Relaxed point defects in Ba2CN2I2 (C2/m)

Each is one defect in a periodic cell, named by the atoms that it adds and removes. Nearby atoms may have rearranged, and its site needn't be the most stable one. Unless it was free, the lattice is the bulk crystal's, which may come from another functional.

One interstitial N atom (Ba16C8I16N17, charge +1), loosely relaxed in r2SCAN:
57
Lattice="0.7261 9.6478 -8.0968 -0.7261 9.6478 8.0968 10.0913 0 8.0816" pbc="T T T"
I 4.204 9.76 -2.75
Ba 2.147 7.217 -1.601
Ba 7.475 9.469 -1.636
Ba 1.739 11.993 -1.608
N 1.327 4.825 -0.368
N 1.148 14.448 -0.28
N 6.576 7.275 -0.224
N 1.188 9.561 -0.235
C 0.125 4.979 -0.093
N 6.371 11.942 -0.105
C 5.057 11.861 0.047
N 6.729 13.224 -0.016
C 5.38 7.233 0.085
N 9.649 9.535 0.169
N 3.912 11.849 0.338
N 4.182 7.181 0.392
Ba 9.028 12.131 1.156
Ba 3.356 14.561 1.466
Ba 8.783 7.343 1.646
Ba 3.325 4.766 1.659
Ba 3.219 9.43 1.757
I 6.642 14.254 2.392
I 6.581 9.869 2.677
I 6.583 4.912 2.797
I 1.235 16.913 2.775
I 1.173 2.345 2.871
I 1.101 7.059 2.932
I 1.199 12.095 2.862
I 8.747 12.296 5.12
I 3.657 14.51 5.108
I 9.061 7.658 5.187
I 8.776 16.674 5.184
I 3.503 9.555 5.307
I 8.821 2.495 5.513
I 3.468 4.676 5.473
Ba 6.832 5.303 6.304
Ba 1.407 12.097 6.45
Ba 1.233 7.214 6.526
Ba 6.722 9.852 6.496
Ba 6.648 14.486 6.789
N 0.509 9.69 7.713
N 5.876 7.466 7.752
N 5.894 12.074 7.922
C -0.692 9.609 7.998
C 4.681 7.376 8.068
C 10.081 9.659 8.143
C 4.683 12.082 8.171
C 10.056 14.476 8.168
N 9.023 5.124 8.259
N 3.489 7.296 8.385
N 8.883 9.763 8.436
N 3.471 12.094 8.419
N 8.875 14.502 8.531
Ba 8.027 7.332 9.642
Ba 2.67 9.671 9.634
Ba 8.056 12.08 9.824
I 5.859 9.689 10.987
